Relaxed surfaces of Dy2Sn2O7 (Fd-3m)

Miller indices refer to the conventional cell with roughly a = 10.4 Å. A slab's termination, or an adsorbate's site, needn't be the most stable one. Unless it was free, the lattice is the bulk crystal's, which may come from another functional.

A (111) slab with Dy4O13 beyond the crystal's formula (Dy22O76Sn18, net moment 2 μB), relaxed in r2SCAN:
116
Lattice="7.343 0 0 0 12.7184 0 0 0 34.3829" pbc="T T F"
O 4.998 6.047 8.508
O 4.124 7.497 8.474
O 5.216 5.76 9.733
O 3.938 7.862 9.688
O 0.141 2.053 10.301
O 3.541 2.051 10.32
O 1.843 11.812 10.273
O 7.229 8.395 10.371
O 1.833 5.242 10.637
O 5.538 11.716 10.627
Sn 1.834 1.041 10.952
Dy 5.556 1.104 11.199
Sn 5.637 7.522 11.207
Dy 0.07 10.707 11.181
Dy 3.531 4.049 11.324
Dy 1.673 7.303 11.315
Dy 0.185 4.011 11.37
Dy 3.64 10.911 11.358
O 5.519 3.296 12.018
O 1.969 9.479 11.964
O 6.989 6.353 12.129
O 4.058 6.577 12.089
O 5.264 9.243 12.106
O 0.341 0.192 12.175
O 3.328 0.222 12.224
O 1.85 2.78 12.249
O 1.813 7.031 13.605
O 7.066 10.73 13.587
O 5.51 0.778 13.662
O 0.293 4.364 13.734
O 3.371 4.411 13.668
O 3.957 10.814 13.718
Sn 3.694 6.372 14.147
Sn 0.01 -0.001 14.152
Sn 3.661 0.05 14.213
Dy 5.519 3.179 14.221
Sn 7.322 6.321 14.206
Sn 5.488 9.542 14.15
Dy 1.849 9.552 14.155
Sn 1.846 3.153 14.261
O 7.051 8.299 14.614
O 5.497 5.6 14.734
O 3.915 8.33 14.687
O 1.83 11.961 14.729
O 0.279 1.946 14.773
O 3.435 1.996 14.79
O 0.277 6.235 16.224
O 3.379 6.231 16.195
O 5.517 9.824 16.19
O 3.922 12.545 16.232
O 7.057 12.507 16.183
O 1.826 3.503 16.264
O 1.83 9.522 16.43
O 5.516 3.197 16.475
Dy 1.833 11.655 17.148
Dy 0 2.12 17.191
Dy 3.671 2.12 17.191
Sn 1.842 5.327 17.208
Dy 5.51 5.303 17.235
Dy 0 8.479 17.191
Dy 3.671 8.479 17.191
Sn 5.501 11.631 17.175
O 1.827 1.043 17.908
O 5.513 7.436 17.953
O 5.517 0.737 18.119
O 3.421 4.413 18.15
O 0.286 4.45 18.2
O 1.826 7.134 18.193
O 3.964 10.726 18.188
O 7.066 10.723 18.159
O 3.907 2.243 19.593
O 7.064 2.293 19.61
O 1.846 11.357 19.649
O 5.513 4.997 19.654
O 3.428 8.627 19.696
O 0.292 8.659 19.769
Sn 5.497 1.087 20.122
Dy 1.824 1.06 20.162
Sn 3.682 4.19 20.17
Sn 7.333 4.24 20.231
Sn 1.855 7.416 20.233
Dy 5.493 7.406 20.228
Sn 0.021 10.637 20.177
Sn 3.649 10.586 20.236
O 7.05 12.594 20.649
O 1.833 3.461 20.721
O 3.386 6.144 20.665
O 3.972 12.547 20.715
O 0.277 6.228 20.796
O 5.53 9.927 20.778
O 5.493 1.459 22.134
O 4.014 4.018 22.159
O 7.002 4.048 22.208
O 2.079 7.715 22.277
O 3.285 10.381 22.294
O 0.354 10.604 22.254
O 1.824 0.944 22.365
O 5.374 7.479 22.419
Dy 7.158 0.228 23.013
Dy 3.703 6.047 23.025
Dy 3.812 0.191 23.059
Dy 5.67 9.655 23.068
Dy 1.787 3.135 23.184
Dy 7.273 6.251 23.202
Sn 1.706 9.436 23.176
Sn 5.509 3.198 23.43
O 5.51 11.716 23.746
O 1.805 5.242 23.756
O 0.114 8.563 24.011
O 3.802 2.189 24.063
O 7.202 2.187 24.081
O 5.5 5.146 24.11
O 2.127 11.198 24.65
O 3.404 9.096 24.695
O 3.219 9.461 25.909
O 2.345 10.911 25.875

A (111) slab with Dy4O9 beyond the crystal's formula (Dy22O72Sn18), relaxed in r2SCAN:
112
Lattice="7.343 0 0 0 12.7184 0 0 0 32.2702" pbc="T T F"
O 2.371 3.808 8.669
O 1.779 2.596 8.87
O 0.09 6.346 9.234
O 3.56 6.381 9.265
O 5.513 9.661 9.266
O 7.192 12.552 9.302
O 5.509 3.189 9.575
O 1.806 9.538 9.591
Sn 1.822 5.507 9.958
Dy 5.523 5.361 10.09
Sn 5.648 11.494 10.082
Dy 7.201 1.986 10.194
Dy 7.337 8.422 10.172
Dy 3.67 8.495 10.165
Dy 3.672 2.355 10.33
Dy 1.624 11.524 10.384
O 1.917 1.003 10.94
O 5.306 0.667 10.988
O 0.452 4.295 10.983
O 5.505 7.426 11.017
O 3.903 10.961 11.037
O 3.27 4.417 11.098
O 1.807 7.123 11.168
O 7.048 10.716 11.262
O 7.035 2.228 12.516
O 5.523 4.954 12.505
O 3.972 2.319 12.62
O 3.393 8.688 12.58
O 0.263 8.629 12.722
O 1.811 11.312 12.692
Sn 0.032 4.232 13.016
Sn 5.481 1.022 13.09
Dy 1.838 1.063 13.136
Sn 3.662 4.291 13.11
Sn 3.679 10.618 13.128
Sn 1.848 7.433 13.159
Dy 5.536 7.425 13.156
Sn 7.328 10.566 13.258
O 1.835 3.464 13.632
O 0.295 6.171 13.649
O 3.438 6.24 13.68
O 5.481 9.859 13.716
O 3.916 12.573 13.658
O 7.055 12.557 13.655
O 5.488 1.363 15.119
O 3.924 4.094 15.134
O 7.043 4.059 15.066
O 1.828 7.743 15.191
O 3.376 10.449 15.173
O 0.248 10.454 15.257
O 1.838 1.047 15.384
O 5.518 7.429 15.434
Dy 0 0 16.135
Dy 3.671 0 16.135
Dy 1.844 3.187 16.073
Sn 5.501 3.175 16.073
Dy 0 6.359 16.135
Dy 3.671 6.359 16.135
Sn 1.842 9.543 16.197
Dy 5.499 9.532 16.197
O 1.825 5.289 16.836
O 5.505 11.672 16.886
O 7.095 2.264 17.013
O 3.967 2.269 17.097
O 5.515 4.975 17.08
O 3.419 8.625 17.136
O 0.3 8.66 17.204
O 1.855 11.355 17.152
O 3.427 0.146 18.612
O 0.288 0.161 18.615
O 1.862 2.86 18.554
O 3.905 6.479 18.59
O 7.048 6.548 18.621
O 5.508 9.255 18.638
Sn 0.015 2.153 19.013
Sn 3.664 2.1 19.142
Dy 1.807 5.293 19.114
Sn 5.495 5.286 19.111
Dy 5.505 11.656 19.135
Sn 3.681 8.428 19.16
Sn 1.862 11.697 19.18
Sn 7.311 8.487 19.254
O 7.08 4.09 19.548
O 5.532 1.406 19.578
O 3.371 10.399 19.65
O 3.95 4.03 19.69
O 1.82 7.764 19.765
O 0.308 10.49 19.754
O 0.295 2.002 21.008
O 5.536 5.595 21.102
O 3.44 1.757 21.234
O 4.073 8.301 21.173
O 1.838 5.292 21.253
O 6.891 8.423 21.287
O 5.426 11.715 21.33
O 2.037 12.052 21.283
Dy 5.719 1.194 21.886
Dy 3.671 10.363 21.94
Dy 3.673 4.223 22.105
Dy 0.006 4.296 22.098
Dy 0.142 10.732 22.076
Sn 1.694 1.224 22.188
Dy 1.82 7.357 22.181
Sn 5.521 7.211 22.312
O 5.537 3.18 22.679
O 1.834 9.53 22.695
O 0.151 0.167 22.968
O 1.83 3.058 23.004
O 3.783 6.337 23.005
O 7.253 6.373 23.036
O 5.564 10.122 23.401
O 4.972 8.91 23.601

A (111) slab with Dy4O9 beyond the crystal's formula (Dy22O72Sn18, net moment 2 μB), relaxed in r2SCAN:
112
Lattice="7.343 0 0 0 12.7184 0 0 0 32.2702" pbc="T T F"
O 2.359 3.768 8.637
O 1.766 2.587 8.787
O 0.089 6.341 9.23
O 3.553 6.367 9.266
O 5.511 9.653 9.265
O 7.186 12.55 9.301
O 5.509 3.179 9.573
O 1.805 9.536 9.593
Sn 1.818 5.519 9.97
Dy 5.513 5.362 10.081
Sn 5.649 11.484 10.081
Dy 7.193 1.978 10.209
Dy 7.335 8.414 10.167
Dy 3.665 8.476 10.159
Dy 3.704 2.323 10.362
Dy 1.625 11.521 10.383
O 1.918 1.019 10.926
O 5.316 0.666 10.998
O 0.457 4.283 10.977
O 5.504 7.422 11.017
O 3.901 10.971 11.035
O 3.261 4.388 11.082
O 1.8 7.128 11.177
O 7.049 10.716 11.264
O 7.036 2.225 12.522
O 5.521 4.948 12.496
O 3.979 2.316 12.629
O 3.393 8.689 12.581
O 0.26 8.629 12.732
O 1.811 11.316 12.689
Sn 0.032 4.232 13.012
Sn 5.486 1.016 13.104
Dy 1.836 1.06 13.133
Sn 3.66 4.292 13.103
Sn 3.679 10.618 13.127
Sn 1.846 7.436 13.163
Dy 5.536 7.429 13.154
Sn 7.33 10.564 13.259
O 1.836 3.463 13.627
O 0.294 6.169 13.649
O 3.437 6.239 13.675
O 5.48 9.863 13.716
O 3.916 12.571 13.659
O 7.061 12.556 13.66
O 5.489 1.358 15.126
O 3.925 4.092 15.129
O 7.044 4.056 15.062
O 1.829 7.74 15.195
O 3.374 10.448 15.173
O 0.247 10.453 15.258
O 1.839 1.048 15.381
O 5.517 7.43 15.434
Dy 0 0 16.135
Dy 3.671 0 16.135
Dy 1.844 3.187 16.07
Sn 5.501 3.176 16.071
Dy 0 6.359 16.135
Dy 3.671 6.359 16.135
Sn 1.842 9.542 16.199
Dy 5.499 9.531 16.2
O 1.826 5.288 16.836
O 5.504 11.671 16.89
O 7.096 2.266 17.012
O 3.969 2.271 17.097
O 5.514 4.978 17.076
O 3.418 8.626 17.141
O 1.854 11.36 17.144
O 0.299 8.663 17.208
O 3.427 0.147 18.611
O 0.282 0.163 18.61
O 1.863 2.856 18.554
O 3.906 6.48 18.595
O 7.049 6.549 18.621
O 5.507 9.255 18.643
Sn 0.013 2.154 19.011
Sn 3.664 2.101 19.144
Dy 1.807 5.29 19.116
Sn 5.497 5.283 19.107
Dy 5.507 11.658 19.137
Sn 3.683 8.426 19.168
Sn 1.857 11.702 19.166
Sn 7.311 8.486 19.258
O 7.083 4.089 19.539
O 5.532 1.403 19.581
O 3.364 10.403 19.641
O 3.95 4.03 19.69
O 0.307 10.494 19.749
O 1.822 7.77 19.774
O 0.294 2.002 21.006
O 5.543 5.59 21.093
O 3.442 1.747 21.235
O 4.082 8.33 21.188
O 1.839 5.296 21.253
O 6.886 8.436 21.293
O 5.425 11.7 21.345
O 2.027 12.052 21.272
Dy 5.718 1.198 21.888
Dy 3.639 10.396 21.908
Dy 3.678 4.242 22.111
Dy 0.008 4.304 22.104
Dy 0.15 10.74 22.061
Sn 1.694 1.235 22.19
Dy 1.83 7.357 22.189
Sn 5.525 7.2 22.301
O 5.538 3.183 22.678
O 1.834 9.539 22.698
O 0.157 0.168 22.969
O 1.832 3.066 23.005
O 3.79 6.351 23.005
O 7.254 6.377 23.04
O 5.577 10.132 23.483
O 4.984 8.95 23.633

A (111) slab with Dy4O9 beyond the crystal's formula (Dy22O72Sn18), relaxed in r2SCAN:
112
Lattice="7.343 0 0 0 12.7184 0 0 0 32.2702" pbc="T T F"
O 3.685 0.766 8.579
O 3.581 12.185 8.88
O 3.807 6.31 9.244
O 7.221 6.321 9.242
O 1.822 9.609 9.251
O 0.165 12.585 9.281
O 1.803 3.177 9.597
O 5.528 9.534 9.592
Sn 1.745 11.501 9.975
Dy 1.81 5.334 10.093
Sn 5.513 5.557 10.053
Dy 0.017 8.465 10.17
Dy 3.661 8.509 10.158
Dy 0.197 1.898 10.293
Dy 5.652 11.571 10.252
Dy 3.538 2.182 10.409
O 5.474 1.117 10.92
O 4.098 4.318 11.021
O 6.874 4.27 10.971
O 1.844 7.406 11
O 1.967 0.65 11.098
O 3.384 10.88 11.088
O 5.514 7.167 11.185
O 0.296 10.743 11.186
O 1.826 4.916 12.476
O 0.317 2.232 12.581
O 3.939 8.676 12.618
O 5.523 11.355 12.625
O 3.359 2.29 12.674
O 7.085 8.637 12.7
Sn 7.313 4.221 13.036
Dy 5.507 1.051 13.15
Sn 3.687 4.266 13.096
Dy 1.824 7.453 13.136
Sn 3.666 10.627 13.118
Sn 1.85 1.009 13.18
Sn 5.5 7.44 13.163
Sn 0.009 10.592 13.182
O 5.506 3.47 13.636
O 3.912 6.212 13.643
O 7.059 6.165 13.628
O 1.85 9.878 13.696
O 0.266 12.565 13.691
O 3.436 12.579 13.697
O 0.285 4.042 15.097
O 3.402 4.077 15.134
O 1.846 1.356 15.197
O 5.507 7.711 15.174
O 7.083 10.448 15.197
O 3.969 10.452 15.151
O 5.514 1.069 15.405
O 1.823 7.417 15.405
Sn 1.836 3.18 16.135
Dy 5.507 3.18 16.135
Dy 3.658 6.345 16.113
Dy 7.332 6.345 16.098
Dy 1.836 9.539 16.135
Sn 5.507 9.539 16.135
Dy 0.014 0.014 16.157
Dy 3.682 0.015 16.172
O 5.501 5.29 16.865
O 1.849 11.661 16.866
O 0.27 2.282 17.136
O 1.825 5.004 17.073
O 3.932 8.63 17.073
O 7.046 8.625 17.12
O 5.507 11.367 17.096
O 3.387 2.317 17.173
O 7.102 0.147 18.627
O 3.955 0.194 18.642
O 5.509 2.889 18.634
O 0.236 6.498 18.573
O 3.406 6.513 18.579
O 1.821 9.2 18.574
Sn 1.822 5.35 19.09
Dy 5.508 5.308 19.12
Sn 3.662 8.485 19.088
Dy 1.847 11.625 19.134
Sn 5.515 11.637 19.107
Sn 3.701 2.138 19.234
Sn 7.327 2.093 19.174
Sn 0.006 8.451 19.153
O 0.312 4.069 19.596
O 5.491 7.723 19.646
O 3.93 10.441 19.57
O 3.354 4.127 19.689
O 7.075 10.402 19.652
O 1.845 1.444 19.794
O 3.376 8.335 21.085
O 5.501 11.911 21.085
O 6.917 2.042 21.249
O 1.705 5.71 21.172
O 0.287 8.198 21.182
O 4.14 2.089 21.299
O 1.827 11.672 21.27
O 5.54 5.242 21.351
Dy 0.133 4.177 21.861
Dy 3.474 4.462 21.977
Dy 5.362 7.506 22.018
Dy 0.01 10.569 22.113
Dy 3.654 10.612 22.1
Sn 5.502 0.802 22.217
Dy 1.862 1.026 22.177
Sn 1.926 7.577 22.295
O 1.868 3.183 22.673
O 5.486 9.544 22.678
O 3.793 0.038 23.028
O 7.207 0.049 23.027
O 3.507 6.493 22.99
O 1.849 9.468 23.02
O 0.09 6.893 23.39
O 7.329 5.593 23.691

A (111) slab with Dy4O9 beyond the crystal's formula (Dy22O72Sn18), relaxed in r2SCAN:
112
Lattice="7.343 0 0 0 12.7184 0 0 0 32.2702" pbc="T T F"
O 3.591 0.818 8.516
O 3.597 12.257 8.916
O 3.806 6.311 9.246
O 7.22 6.322 9.242
O 1.823 9.611 9.248
O 0.168 12.583 9.284
O 1.803 3.179 9.6
O 5.526 9.538 9.59
Sn 1.749 11.5 9.978
Dy 1.809 5.334 10.094
Sn 5.512 5.557 10.054
Dy 0.017 8.468 10.168
Dy 3.659 8.512 10.16
Dy 0.2 1.898 10.293
Dy 5.65 11.573 10.26
Dy 3.542 2.178 10.403
O 5.475 1.119 10.913
O 4.098 4.314 11.019
O 6.875 4.273 10.972
O 1.842 7.408 10.999
O 1.965 0.65 11.102
O 3.384 10.874 11.089
O 5.514 7.169 11.184
O 0.298 10.742 11.187
O 1.827 4.916 12.476
O 0.317 2.233 12.581
O 3.939 8.675 12.621
O 5.523 11.356 12.626
O 3.362 2.289 12.675
O 7.084 8.638 12.7
Sn 7.314 4.222 13.037
Dy 5.506 1.054 13.149
Sn 3.687 4.265 13.095
Dy 1.824 7.452 13.136
Sn 3.665 10.626 13.118
Sn 1.85 1.01 13.18
Sn 5.5 7.44 13.163
Sn 0.01 10.593 13.183
O 5.506 3.471 13.636
O 3.913 6.211 13.642
O 7.06 6.166 13.628
O 1.85 9.877 13.698
O 0.266 12.566 13.691
O 3.435 12.579 13.697
O 0.285 4.042 15.097
O 3.402 4.077 15.134
O 1.846 1.356 15.197
O 5.507 7.71 15.174
O 7.082 10.449 15.197
O 3.969 10.452 15.151
O 5.513 1.069 15.403
O 1.823 7.416 15.405
Sn 1.836 3.18 16.135
Dy 5.507 3.18 16.135
Dy 3.658 6.344 16.113
Dy 7.332 6.346 16.1
Dy 1.836 9.539 16.135
Sn 5.507 9.539 16.135
Dy 0.013 0.015 16.157
Dy 3.682 0.014 16.171
O 5.501 5.29 16.867
O 1.848 11.662 16.865
O 0.27 2.283 17.136
O 1.825 5.004 17.073
O 3.932 8.629 17.073
O 7.046 8.625 17.119
O 5.507 11.367 17.096
O 3.387 2.317 17.173
O 7.102 0.148 18.628
O 3.954 0.193 18.643
O 5.508 2.889 18.634
O 0.236 6.499 18.573
O 3.406 6.512 18.579
O 1.822 9.201 18.572
Sn 1.822 5.349 19.09
Dy 5.508 5.305 19.121
Sn 3.662 8.485 19.087
Dy 1.847 11.625 19.134
Sn 5.515 11.637 19.107
Sn 3.701 2.137 19.234
Sn 7.327 2.094 19.175
Sn 0.007 8.451 19.152
O 0.31 4.07 19.596
O 5.492 7.722 19.644
O 3.931 10.44 19.57
O 7.076 10.403 19.65
O 3.355 4.127 19.689
O 1.844 1.443 19.794
O 3.373 8.336 21.083
O 5.501 11.909 21.086
O 1.706 5.709 21.168
O 0.288 8.203 21.181
O 6.917 2.045 21.251
O 4.14 2.087 21.298
O 1.829 11.67 21.271
O 5.539 5.24 21.357
Dy 0.13 4.181 21.867
Dy 3.471 4.462 21.977
Dy 5.364 7.504 22.01
Dy 0.012 10.566 22.111
Dy 3.654 10.609 22.102
Sn 5.502 0.802 22.216
Dy 1.862 1.026 22.176
Sn 1.923 7.578 22.292
O 1.868 3.18 22.671
O 5.489 9.54 22.681
O 3.794 0.037 23.028
O 7.208 0.049 23.024
O 3.503 6.495 22.986
O 1.849 9.466 23.022
O 0.075 6.821 23.354
O 0.08 5.541 23.754

A (111) slab with Dy4O9 beyond the crystal's formula (Dy22O72Sn18, net moment 2 μB), relaxed in r2SCAN:
112
Lattice="7.343 0 0 0 12.7184 0 0 0 32.2702" pbc="T T F"
O 3.748 0.746 8.573
O 3.562 12.174 8.789
O 3.808 6.308 9.241
O 7.224 6.319 9.241
O 1.822 9.606 9.254
O 0.168 12.583 9.282
O 1.808 3.171 9.592
O 5.531 9.532 9.592
Sn 1.746 11.493 9.98
Dy 1.813 5.333 10.092
Sn 5.514 5.558 10.052
Dy 0.025 8.464 10.165
Dy 3.659 8.511 10.157
Dy 0.199 1.896 10.292
Dy 5.66 11.562 10.261
Dy 3.539 2.192 10.424
O 5.469 1.116 10.914
O 4.097 4.321 11.027
O 6.874 4.266 10.968
O 1.846 7.401 11.001
O 1.972 0.651 11.094
O 3.396 10.896 11.081
O 5.516 7.166 11.185
O 0.292 10.745 11.19
O 1.826 4.913 12.476
O 0.317 2.229 12.578
O 3.939 8.676 12.615
O 5.525 11.355 12.628
O 3.356 2.293 12.677
O 7.086 8.636 12.702
Sn 7.313 4.22 13.035
Sn 3.687 4.269 13.1
Dy 1.824 7.452 13.136
Sn 3.665 10.628 13.111
Sn 1.85 1.008 13.18
Dy 5.508 1.048 13.15
Sn 5.499 7.441 13.162
Sn 0.01 10.59 13.186
O 5.506 3.469 13.636
O 3.911 6.214 13.646
O 7.058 6.164 13.627
O 1.852 9.878 13.695
O 0.266 12.565 13.691
O 3.437 12.58 13.695
O 0.285 4.041 15.096
O 3.403 4.078 15.137
O 3.971 10.453 15.147
O 1.847 1.355 15.197
O 5.509 7.711 15.174
O 7.085 10.448 15.2
O 5.514 1.068 15.403
O 1.822 7.417 15.405
Sn 1.836 3.18 16.135
Dy 5.507 3.18 16.135
Dy 3.657 6.345 16.112
Dy 7.331 6.348 16.099
Dy 1.836 9.539 16.135
Sn 5.507 9.539 16.135
Dy 0.014 0.014 16.158
Dy 3.683 0.012 16.171
O 5.5 5.291 16.867
O 1.85 11.661 16.865
O 0.269 2.281 17.133
O 1.824 5.004 17.073
O 3.93 8.63 17.07
O 7.044 8.625 17.123
O 5.506 11.367 17.096
O 3.386 2.318 17.174
O 7.104 0.145 18.624
O 3.957 0.195 18.643
O 5.509 2.89 18.635
O 0.235 6.498 18.575
O 3.405 6.513 18.579
O 1.82 9.2 18.576
Dy 5.506 5.311 19.12
Sn 1.822 5.351 19.09
Sn 3.662 8.487 19.084
Dy 1.847 11.625 19.134
Sn 5.515 11.636 19.108
Sn 3.702 2.139 19.235
Sn 7.327 2.09 19.17
Sn 0.006 8.45 19.159
O 0.315 4.066 19.593
O 5.489 7.723 19.642
O 3.929 10.442 19.568
O 3.355 4.13 19.692
O 7.075 10.402 19.655
O 1.846 1.447 19.794
O 3.379 8.333 21.08
O 5.499 11.912 21.085
O 6.917 2.039 21.243
O 1.699 5.708 21.177
O 0.275 8.181 21.189
O 4.141 2.093 21.302
O 1.825 11.677 21.27
O 5.545 5.243 21.357
Dy 0.133 4.167 21.847
Dy 3.473 4.463 21.978
Dy 5.355 7.515 22.009
Dy 0.012 10.566 22.113
Dy 3.647 10.614 22.105
Sn 5.501 0.801 22.218
Dy 1.859 1.026 22.178
Sn 1.926 7.584 22.29
O 1.864 3.189 22.679
O 5.483 9.546 22.678
O 3.79 0.04 23.03
O 7.207 0.052 23.029
O 3.504 6.495 22.988
O 1.849 9.471 23.017
O 0.109 6.904 23.481
O 7.267 5.614 23.698
